Relaxed structures from a DFT study of EtCOOH adsorbed on TiN(111), with a full layer of O in the places of the next N, and H on one O in three

They can include metastable forms and reference structures, such as a clean host or a free molecule. Learned potentials proposed many of the starting structures, and made any amorphous part.

A slab (C3H10N36O26Ti48), relaxed in r2SCAN+rVV10 with the first 48 atoms held:
123
Lattice="10.3475 0 0 -5.1737 8.9612 0 0 0 31" pbc="T T F"
O 1.725 0 5
O 6.898 0 5
O -0.862 1.494 5
O 4.311 1.494 5
O 1.725 2.987 5
O 6.898 2.987 5
O -0.862 4.481 5
O 4.311 4.481 5
O -3.449 5.974 5
O 1.725 5.974 5
O -0.862 7.468 5
O 4.311 7.468 5
Ti 3.449 0 5.95
Ti 8.623 0 5.95
Ti 0.862 1.494 5.95
Ti 6.036 1.494 5.95
Ti -1.725 2.987 5.95
Ti 3.449 2.987 5.95
Ti 0.862 4.481 5.95
Ti 6.036 4.481 5.95
Ti -1.725 5.974 5.95
Ti 3.449 5.974 5.95
Ti -4.311 7.468 5.95
Ti 0.862 7.468 5.95
N 0 0 7.17
N 5.174 0 7.17
N 2.587 1.494 7.17
N 7.761 1.494 7.17
N 0 2.987 7.17
N 5.174 2.987 7.17
N -2.587 4.481 7.17
N 2.587 4.481 7.17
N 0 5.974 7.17
N 5.174 5.974 7.17
N -2.587 7.468 7.17
N 2.587 7.468 7.17
Ti 1.725 0 8.389
Ti 6.898 0 8.389
Ti -0.862 1.494 8.389
Ti 4.311 1.494 8.389
Ti 1.725 2.987 8.389
Ti 6.898 2.987 8.389
Ti -0.862 4.481 8.389
Ti 4.311 4.481 8.389
Ti -3.449 5.974 8.389
Ti 1.725 5.974 8.389
Ti -0.862 7.468 8.389
Ti 4.311 7.468 8.389
N 0.861 1.498 9.616
N 6.035 1.497 9.617
N -1.72 2.989 9.617
N 3.453 2.987 9.617
N 0.859 4.477 9.615
N 6.034 4.476 9.613
N -1.725 5.978 9.616
N 3.445 5.978 9.614
N -4.307 7.469 9.614
N 0.865 7.468 9.617
N -1.725 8.958 9.614
N 3.447 8.957 9.612
Ti -0.001 0.002 10.833
Ti 5.173 0 10.844
Ti 2.585 1.493 10.841
Ti 7.764 1.491 10.84
Ti 2.586 4.481 10.839
Ti 7.76 4.479 10.839
Ti -0.002 5.973 10.842
Ti 5.17 5.973 10.832
Ti 0.003 2.987 10.858
Ti 5.176 2.989 10.854
Ti -2.586 7.47 10.857
Ti 2.587 7.47 10.856
N -0.856 1.504 12.068
N 4.314 1.498 12.074
N 1.712 2.989 12.07
N 6.885 2.986 12.07
N -0.858 4.473 12.075
N 4.319 4.468 12.068
N -3.439 5.975 12.059
N 1.729 5.984 12.07
N -0.874 7.468 12.078
N 4.298 7.467 12.059
N 1.728 8.949 12.069
N -3.439 8.957 12.064
Ti 8.652 0.066 13.237
Ti 0.902 1.427 13.248
Ti 3.491 5.908 13.247
Ti 5.98 7.461 13.21
Ti 3.486 0.059 13.281
Ti 6.08 1.425 13.253
Ti 3.369 2.982 13.251
Ti 8.543 2.99 13.252
Ti 0.906 4.55 13.258
Ti 6.074 4.556 13.259
Ti -1.687 5.918 13.274
Ti 0.788 7.467 13.263
O 5.174 0.001 14.271
O 2.582 1.491 14.273
O 7.764 1.489 14.269
O 2.591 4.48 14.273
O 7.753 4.477 14.272
O 0.001 5.967 14.272
O 5.173 5.979 14.263
O 5.175 8.95 14.302
O -0.001 2.985 14.386
O 5.173 2.983 14.382
O -2.603 7.467 14.362
O 2.599 7.466 14.385
H -0.004 2.992 15.348
H 5.171 2.979 15.345
H -2.842 7.442 15.326
H 2.686 7.465 15.347
H 4.94 8.376 15.784
H 4.209 4.759 16.547
O 4.596 7.845 16.572
O -3.609 7.191 16.767
H 5.919 4.44 16.904
C 5.562 7.093 17.078
C 4.955 4.71 17.343
H 4.66 3.938 18.054
C 5.077 6.064 18.056
H 4.115 6.366 18.47
H 5.81 5.994 18.86

A slab (C3H10N36O26Ti48), relaxed in r2SCAN+rVV10 with the first 48 atoms held:
123
Lattice="10.3475 0 0 -5.1737 8.9612 0 0 0 31" pbc="T T F"
O 1.725 0 5
O 6.898 0 5
O -0.862 1.494 5
O 4.311 1.494 5
O 1.725 2.987 5
O 6.898 2.987 5
O -0.862 4.481 5
O 4.311 4.481 5
O -3.449 5.974 5
O 1.725 5.974 5
O -0.862 7.468 5
O 4.311 7.468 5
Ti 3.449 0 5.95
Ti 8.623 0 5.95
Ti 0.862 1.494 5.95
Ti 6.036 1.494 5.95
Ti -1.725 2.987 5.95
Ti 3.449 2.987 5.95
Ti 0.862 4.481 5.95
Ti 6.036 4.481 5.95
Ti -1.725 5.974 5.95
Ti 3.449 5.974 5.95
Ti -4.311 7.468 5.95
Ti 0.862 7.468 5.95
N 0 0 7.17
N 5.174 0 7.17
N 2.587 1.494 7.17
N 7.761 1.494 7.17
N 0 2.987 7.17
N 5.174 2.987 7.17
N -2.587 4.481 7.17
N 2.587 4.481 7.17
N 0 5.974 7.17
N 5.174 5.974 7.17
N -2.587 7.468 7.17
N 2.587 7.468 7.17
Ti 1.725 0 8.389
Ti 6.898 0 8.389
Ti -0.862 1.494 8.389
Ti 4.311 1.494 8.389
Ti 1.725 2.987 8.389
Ti 6.898 2.987 8.389
Ti -0.862 4.481 8.389
Ti 4.311 4.481 8.389
Ti -3.449 5.974 8.389
Ti 1.725 5.974 8.389
Ti -0.862 7.468 8.389
Ti 4.311 7.468 8.389
N 0.86 1.497 9.615
N 6.035 1.498 9.616
N -1.721 2.989 9.617
N 3.454 2.989 9.615
N 0.859 4.478 9.615
N 6.035 4.479 9.615
N -1.726 5.978 9.617
N 3.447 5.978 9.616
N -4.307 7.468 9.615
N 0.866 7.467 9.617
N -1.726 8.957 9.612
N 3.446 8.957 9.613
Ti 5.173 0 10.838
Ti 2.586 1.494 10.832
Ti 7.762 1.492 10.84
Ti -2.587 4.48 10.844
Ti 2.586 4.479 10.839
Ti 0 5.973 10.843
Ti 5.173 5.977 10.842
Ti 5.17 8.96 10.833
Ti 0.001 2.987 10.855
Ti 5.176 2.991 10.854
Ti -2.587 7.47 10.858
Ti 2.588 7.47 10.858
N -0.862 1.502 12.064
N 4.317 1.503 12.065
N 1.714 2.993 12.062
N 6.887 2.988 12.073
N -0.858 4.473 12.079
N 4.319 4.47 12.07
N -3.441 5.981 12.071
N 1.729 5.981 12.072
N -0.875 7.465 12.07
N 4.299 7.468 12.07
N -3.444 8.949 12.059
N 1.73 8.95 12.069
Ti 8.662 0.065 13.25
Ti 0.903 1.438 13.214
Ti 3.37 2.983 13.246
Ti 5.968 7.461 13.248
Ti 3.488 0.06 13.251
Ti 6.081 1.426 13.251
Ti 8.546 2.989 13.262
Ti 0.899 4.549 13.268
Ti 6.074 4.554 13.261
Ti -1.691 5.917 13.278
Ti 3.486 5.903 13.251
Ti 0.781 7.471 13.252
O 5.17 0.002 14.267
O 2.585 1.489 14.261
O 7.763 1.487 14.273
O 2.586 4.47 14.276
O 7.755 4.474 14.272
O 0.003 5.973 14.272
O 5.168 5.972 14.269
O 5.173 8.958 14.301
O 0.005 2.975 14.377
O 5.172 2.984 14.385
O -2.598 7.479 14.367
O 2.583 7.464 14.385
H 0.073 2.839 15.334
H 5.182 2.975 15.349
H 2.565 7.455 15.348
H -2.671 7.683 15.329
H 0.295 0.527 15.913
O 0.673 1.202 16.54
H 4.596 1.219 16.575
H 2.593 2.817 16.711
O -2.846 8.66 16.724
C 1.92 0.837 16.854
C 2.743 1.971 17.39
C 4.212 1.608 17.521
H 4.798 2.478 17.826
H 4.361 0.825 18.264
H 2.311 2.276 18.349

A slab (C3H10N36O26Ti48), relaxed in r2SCAN+rVV10 with the first 48 atoms held:
123
Lattice="10.3475 0 0 -5.1737 8.9612 0 0 0 31" pbc="T T F"
O 1.725 0 5
O 6.898 0 5
O -0.862 1.494 5
O 4.311 1.494 5
O 1.725 2.987 5
O 6.898 2.987 5
O -0.862 4.481 5
O 4.311 4.481 5
O -3.449 5.974 5
O 1.725 5.974 5
O -0.862 7.468 5
O 4.311 7.468 5
Ti 3.449 0 5.95
Ti 8.623 0 5.95
Ti 0.862 1.494 5.95
Ti 6.036 1.494 5.95
Ti -1.725 2.987 5.95
Ti 3.449 2.987 5.95
Ti 0.862 4.481 5.95
Ti 6.036 4.481 5.95
Ti -1.725 5.974 5.95
Ti 3.449 5.974 5.95
Ti -4.311 7.468 5.95
Ti 0.862 7.468 5.95
N 0 0 7.17
N 5.174 0 7.17
N 2.587 1.494 7.17
N 7.761 1.494 7.17
N 0 2.987 7.17
N 5.174 2.987 7.17
N -2.587 4.481 7.17
N 2.587 4.481 7.17
N 0 5.974 7.17
N 5.174 5.974 7.17
N -2.587 7.468 7.17
N 2.587 7.468 7.17
Ti 1.725 0 8.389
Ti 6.898 0 8.389
Ti -0.862 1.494 8.389
Ti 4.311 1.494 8.389
Ti 1.725 2.987 8.389
Ti 6.898 2.987 8.389
Ti -0.862 4.481 8.389
Ti 4.311 4.481 8.389
Ti -3.449 5.974 8.389
Ti 1.725 5.974 8.389
Ti -0.862 7.468 8.389
Ti 4.311 7.468 8.389
N 0.861 1.498 9.615
N 6.033 1.497 9.617
N -1.72 2.989 9.617
N 3.454 2.987 9.616
N 0.86 4.478 9.615
N 6.035 4.477 9.613
N -1.725 5.977 9.617
N 3.447 5.979 9.614
N -4.307 7.468 9.614
N 0.865 7.468 9.617
N -1.726 8.957 9.614
N 3.446 8.958 9.611
Ti 5.172 0 10.843
Ti 10.346 0 10.831
Ti 2.587 1.494 10.838
Ti 7.761 1.493 10.838
Ti 2.589 4.482 10.84
Ti 7.758 4.48 10.842
Ti 0 5.973 10.845
Ti 5.173 5.971 10.833
Ti 0.002 2.99 10.854
Ti 5.176 2.991 10.858
Ti -2.587 7.468 10.857
Ti 2.587 7.469 10.856
N -0.857 1.504 12.065
N 4.314 1.499 12.073
N 1.712 2.989 12.069
N 6.886 2.986 12.071
N -0.858 4.473 12.076
N 4.32 4.468 12.069
N -3.441 5.977 12.066
N 1.725 5.985 12.068
N -0.874 7.468 12.078
N 4.298 7.468 12.059
N 1.729 8.949 12.07
N -3.439 8.956 12.061
Ti 8.661 0.067 13.247
Ti 0.899 1.422 13.246
Ti 3.478 5.909 13.231
Ti 5.975 7.472 13.217
Ti 3.487 0.06 13.276
Ti 6.079 1.426 13.25
Ti 3.369 2.985 13.251
Ti 8.543 2.991 13.254
Ti 0.907 4.55 13.26
Ti 6.075 4.55 13.257
Ti -1.688 5.915 13.274
Ti 0.788 7.468 13.268
O 5.173 0.002 14.271
O 2.579 1.492 14.271
O 7.766 1.487 14.273
O 2.59 4.478 14.27
O 7.755 4.476 14.273
O 0.001 5.966 14.272
O 5.172 5.974 14.301
O 5.171 8.957 14.261
O 0 2.984 14.386
O 5.172 2.982 14.386
O -2.601 7.466 14.366
O 2.598 7.466 14.378
H 0.015 2.986 15.349
H 5.168 2.962 15.349
H -2.824 7.509 15.325
H 2.739 7.459 15.336
H 4.854 6.527 15.896
O 4.457 7.186 16.53
H 1.257 1.625 16.625
H 9.212 0.707 16.699
O -3.761 7.865 16.719
C 5.397 8.081 16.851
C 10.001 0.397 17.392
C 0.709 1.477 17.559
H 0.25 2.418 17.868
H 9.497 0.169 18.337
H 1.446 1.197 18.311

A slab (C3H10N36O26Ti48), relaxed in r2SCAN+rVV10 with the first 48 atoms held:
123
Lattice="10.3475 0 0 -5.1737 8.9612 0 0 0 31" pbc="T T F"
O 1.725 0 5
O 6.898 0 5
O -0.862 1.494 5
O 4.311 1.494 5
O 1.725 2.987 5
O 6.898 2.987 5
O -0.862 4.481 5
O 4.311 4.481 5
O -3.449 5.974 5
O 1.725 5.974 5
O -0.862 7.468 5
O 4.311 7.468 5
Ti 3.449 0 5.95
Ti 8.623 0 5.95
Ti 0.862 1.494 5.95
Ti 6.036 1.494 5.95
Ti -1.725 2.987 5.95
Ti 3.449 2.987 5.95
Ti 0.862 4.481 5.95
Ti 6.036 4.481 5.95
Ti -1.725 5.974 5.95
Ti 3.449 5.974 5.95
Ti -4.311 7.468 5.95
Ti 0.862 7.468 5.95
N 0 0 7.17
N 5.174 0 7.17
N 2.587 1.494 7.17
N 7.761 1.494 7.17
N 0 2.987 7.17
N 5.174 2.987 7.17
N -2.587 4.481 7.17
N 2.587 4.481 7.17
N 0 5.974 7.17
N 5.174 5.974 7.17
N -2.587 7.468 7.17
N 2.587 7.468 7.17
Ti 1.725 0 8.389
Ti 6.898 0 8.389
Ti -0.862 1.494 8.389
Ti 4.311 1.494 8.389
Ti 1.725 2.987 8.389
Ti 6.898 2.987 8.389
Ti -0.862 4.481 8.389
Ti 4.311 4.481 8.389
Ti -3.449 5.974 8.389
Ti 1.725 5.974 8.389
Ti -0.862 7.468 8.389
Ti 4.311 7.468 8.389
N 0.861 1.497 9.616
N 6.035 1.498 9.616
N -1.72 2.987 9.616
N 3.453 2.988 9.616
N 0.86 4.476 9.614
N 6.035 4.477 9.614
N -1.726 5.978 9.616
N 3.447 5.978 9.616
N -4.307 7.468 9.615
N 0.866 7.468 9.615
N -1.727 8.958 9.613
N 3.448 8.957 9.614
Ti 0 -0.001 10.839
Ti 5.174 0 10.837
Ti 2.587 1.493 10.839
Ti 7.761 1.492 10.838
Ti -2.586 4.478 10.839
Ti 2.586 4.48 10.84
Ti -0.001 5.972 10.838
Ti 5.172 5.973 10.837
Ti 0.002 2.988 10.858
Ti 5.176 2.99 10.857
Ti -2.586 7.469 10.857
Ti 2.586 7.47 10.855
N -0.857 1.503 12.069
N 4.315 1.5 12.069
N 1.711 2.987 12.071
N 6.885 2.987 12.07
N -0.856 4.471 12.072
N 4.319 4.468 12.069
N -3.445 5.982 12.067
N 1.731 5.981 12.067
N -0.875 7.467 12.066
N 4.301 7.468 12.07
N -3.444 8.95 12.068
N 1.733 8.951 12.067
Ti 6.076 1.422 13.246
Ti 3.492 5.904 13.247
Ti 0.785 7.466 13.237
Ti 3.482 0.06 13.259
Ti 8.665 0.072 13.256
Ti 0.904 1.422 13.251
Ti 3.368 2.986 13.25
Ti 8.541 2.989 13.251
Ti 0.902 4.554 13.258
Ti 6.078 4.554 13.258
Ti -1.689 5.914 13.258
Ti 5.967 7.469 13.259
O 2.588 1.49 14.278
O 7.757 1.489 14.276
O 2.586 4.479 14.274
O 7.758 4.477 14.273
O -0.002 5.977 14.281
O 5.171 5.97 14.271
O 0 8.954 14.267
O 5.17 8.959 14.272
O -0.001 2.984 14.385
O 5.172 2.984 14.385
O -2.589 7.465 14.367
O 2.587 7.464 14.383
H -0.003 2.971 15.347
H 5.169 2.997 15.347
H 2.616 7.45 15.345
H -2.623 7.423 15.357
H -0.158 7.554 16.245
H 3.89 0.792 16.575
H 5.624 0.898 16.884
O -2.664 7.21 17.001
C 4.688 0.474 17.248
C -0.369 7.906 17.257
C -1.662 7.295 17.684
H 0.425 7.58 17.93
H 4.489 0.86 18.25
O -1.661 6.863 18.956
H -2.55 6.517 19.129

The free adsorbate (C3H6O2), relaxed in r2SCAN+rVV10:
11
C3H6O2
C -0.184 -1.368 0.145
C -0.085 0.048 0.718
C 0.435 0.989 -0.331
O 1.585 1.082 -0.676
O -0.556 1.715 -0.904
H -0.524 -2.063 0.914
H -0.892 -1.406 -0.683
H 0.788 -1.702 -0.217
H -1.057 0.388 1.074
H 0.623 0.063 1.547
H -0.133 2.254 -1.588

A slab (C3H10N36O26Ti48), relaxed in rev-vdW-DF2 with the first 48 atoms held:
123
Lattice="10.362 0 0 -5.181 8.9737 0 0 0 31.0434" pbc="T T F"
O 1.727 0 5.007
O 6.908 0 5.007
O -0.863 1.496 5.007
O 4.317 1.496 5.007
O 1.727 2.991 5.007
O 6.908 2.991 5.007
O -0.863 4.487 5.007
O 4.317 4.487 5.007
O -3.454 5.982 5.007
O 1.727 5.982 5.007
O -0.863 7.479 5.007
O 4.317 7.479 5.007
Ti 3.454 0 5.958
Ti 8.635 0 5.958
Ti 0.863 1.496 5.958
Ti 6.045 1.496 5.958
Ti -1.727 2.991 5.958
Ti 3.454 2.991 5.958
Ti 0.863 4.487 5.958
Ti 6.045 4.487 5.958
Ti -1.727 5.982 5.958
Ti 3.454 5.982 5.958
Ti -4.317 7.479 5.958
Ti 0.863 7.479 5.958
N 0 0 7.18
N 5.181 0 7.18
N 2.591 1.496 7.18
N 7.772 1.496 7.18
N 0 2.991 7.18
N 5.181 2.991 7.18
N -2.591 4.487 7.18
N 2.591 4.487 7.18
N 0 5.982 7.18
N 5.181 5.982 7.18
N -2.591 7.479 7.18
N 2.591 7.479 7.18
Ti 1.727 0 8.401
Ti 6.908 0 8.401
Ti -0.863 1.496 8.401
Ti 4.317 1.496 8.401
Ti 1.727 2.991 8.401
Ti 6.908 2.991 8.401
Ti -0.863 4.487 8.401
Ti 4.317 4.487 8.401
Ti -3.454 5.982 8.401
Ti 1.727 5.982 8.401
Ti -0.863 7.479 8.401
Ti 4.317 7.479 8.401
N 0.863 1.501 9.629
N 6.043 1.499 9.63
N -1.722 2.993 9.63
N 3.458 2.992 9.63
N 0.86 4.484 9.629
N 6.043 4.483 9.626
N -1.728 5.987 9.629
N 3.45 5.986 9.627
N -4.313 7.48 9.627
N 0.866 7.479 9.63
N -1.727 8.971 9.628
N 3.451 8.97 9.626
Ti -0.001 0.003 10.848
Ti 5.177 5.982 10.846
Ti 5.181 0 10.859
Ti 2.589 1.496 10.856
Ti 7.774 1.494 10.854
Ti 0.003 2.991 10.873
Ti 5.183 2.994 10.869
Ti -2.59 4.486 10.854
Ti 2.59 4.487 10.854
Ti -0.002 5.982 10.857
Ti -2.589 7.481 10.871
Ti 2.591 7.48 10.871
N -0.857 1.506 12.082
N 4.32 1.501 12.088
N 1.715 2.993 12.085
N 6.895 2.991 12.085
N -0.859 4.48 12.09
N 4.324 4.475 12.082
N -3.444 5.984 12.073
N 1.732 5.993 12.085
N -0.875 7.479 12.092
N 4.303 7.478 12.073
N -3.444 8.97 12.078
N 1.73 8.962 12.083
Ti 5.99 7.471 13.225
Ti 3.489 0.058 13.298
Ti 8.664 0.066 13.253
Ti 0.903 1.431 13.264
Ti 6.088 1.428 13.27
Ti 3.374 2.987 13.268
Ti 8.555 2.995 13.269
Ti 0.906 4.557 13.275
Ti 6.082 4.563 13.275
Ti -1.692 5.929 13.291
Ti 3.496 5.917 13.264
Ti 0.789 7.478 13.281
O 5.182 0.002 14.297
O 2.585 1.494 14.3
O 7.775 1.492 14.295
O 2.594 4.487 14.299
O 7.764 4.483 14.297
O 0.001 5.976 14.298
O 5.181 5.988 14.288
O 5.183 8.964 14.327
O -0.001 2.99 14.411
O 5.181 2.988 14.406
O -2.61 7.478 14.388
O 2.603 7.478 14.41
H -0.003 2.998 15.384
H 5.179 2.981 15.38
H -2.845 7.456 15.368
H 2.686 7.485 15.383
H 4.985 8.419 15.818
O 4.649 7.906 16.637
H 4.174 4.832 16.716
O -3.564 7.211 16.826
H 5.889 4.456 17.064
C 5.614 7.15 17.158
C 4.936 4.783 17.509
C 5.119 6.157 18.178
H 4.619 4.039 18.253
H 4.171 6.504 18.609
H 5.872 6.088 18.975

A slab (C3H10N36O26Ti48), relaxed in vdW-DF2 with the first 48 atoms held:
123
Lattice="10.6041 0 0 -5.3021 9.1834 0 0 0 31.7688" pbc="T T F"
O 1.768 0 5.124
O 7.069 0 5.124
O -0.883 1.531 5.124
O 4.418 1.531 5.124
O 1.768 3.061 5.124
O 7.069 3.061 5.124
O -0.883 4.592 5.124
O 4.418 4.592 5.124
O -3.535 6.122 5.124
O 1.768 6.122 5.124
O -0.883 7.653 5.124
O 4.418 7.653 5.124
Ti 3.534 0 6.098
Ti 8.837 0 6.098
Ti 0.883 1.531 6.098
Ti 6.186 1.531 6.098
Ti -1.768 3.061 6.098
Ti 3.534 3.061 6.098
Ti 0.883 4.592 6.098
Ti 6.186 4.592 6.098
Ti -1.768 6.122 6.098
Ti 3.534 6.122 6.098
Ti -4.418 7.653 6.098
Ti 0.883 7.653 6.098
N 0 0 7.348
N 5.302 0 7.348
N 2.651 1.531 7.348
N 7.953 1.531 7.348
N 0 3.061 7.348
N 5.302 3.061 7.348
N -2.651 4.592 7.348
N 2.651 4.592 7.348
N 0 6.122 7.348
N 5.302 6.122 7.348
N -2.651 7.653 7.348
N 2.651 7.653 7.348
Ti 1.768 0 8.597
Ti 7.069 0 8.597
Ti -0.883 1.531 8.597
Ti 4.418 1.531 8.597
Ti 1.768 3.061 8.597
Ti 7.069 3.061 8.597
Ti -0.883 4.592 8.597
Ti 4.418 4.592 8.597
Ti -3.535 6.122 8.597
Ti 1.768 6.122 8.597
Ti -0.883 7.653 8.597
Ti 4.418 7.653 8.597
N 6.184 4.587 9.85
N 3.532 9.179 9.849
N 0.882 1.536 9.852
N 6.184 1.534 9.853
N -1.762 3.063 9.853
N 3.54 3.061 9.854
N 0.88 4.588 9.852
N -1.768 6.127 9.853
N 3.531 6.127 9.85
N -4.413 7.654 9.851
N 0.887 7.654 9.853
N -1.768 9.18 9.851
Ti -0.001 0.002 11.091
Ti 5.302 0 11.104
Ti 2.648 1.529 11.102
Ti 7.955 1.529 11.098
Ti 0.004 3.062 11.132
Ti 5.305 3.064 11.128
Ti -2.651 4.592 11.1
Ti 2.651 4.592 11.098
Ti -0.002 6.122 11.102
Ti 5.298 6.122 11.091
Ti -2.65 7.657 11.131
Ti 2.652 7.656 11.13
N -0.877 1.539 12.363
N 4.421 1.535 12.369
N 1.757 3.063 12.367
N 7.058 3.061 12.366
N -0.879 4.585 12.37
N 4.425 4.581 12.364
N -3.526 6.123 12.357
N 1.772 6.131 12.366
N -0.894 7.653 12.373
N 4.406 7.653 12.355
N -3.527 9.18 12.361
N 1.771 9.173 12.365
Ti 6.116 7.649 13.539
Ti 3.58 0.072 13.61
Ti 8.875 0.078 13.568
Ti 0.929 1.451 13.579
Ti 6.237 1.453 13.581
Ti 3.443 3.057 13.58
Ti 8.744 3.066 13.58
Ti 0.934 4.672 13.587
Ti 6.231 4.68 13.588
Ti 3.583 6.045 13.577
Ti -1.721 6.055 13.602
Ti 0.798 7.654 13.592
O 5.304 0.002 14.608
O 2.647 1.528 14.609
O 7.958 1.528 14.604
O 2.655 4.592 14.609
O 7.946 4.589 14.607
O 0.002 6.116 14.608
O 5.3 6.125 14.597
O 5.301 9.176 14.63
O -0.001 3.06 14.725
O 5.303 3.058 14.721
O -2.664 7.652 14.705
O 2.662 7.652 14.724
H 5.303 3.05 15.691
H -0.004 3.067 15.695
H -2.841 7.633 15.676
H 2.729 7.656 15.694
H 5.069 8.598 16.292
H 4.218 4.964 17.055
O 4.713 8.06 17.055
O -3.726 7.377 17.256
H 5.912 4.549 17.399
C 5.697 7.28 17.573
C 4.97 4.883 17.843
H 4.638 4.136 18.566
C 5.178 6.247 18.556
H 4.238 6.589 18.991
H 5.919 6.138 19.348
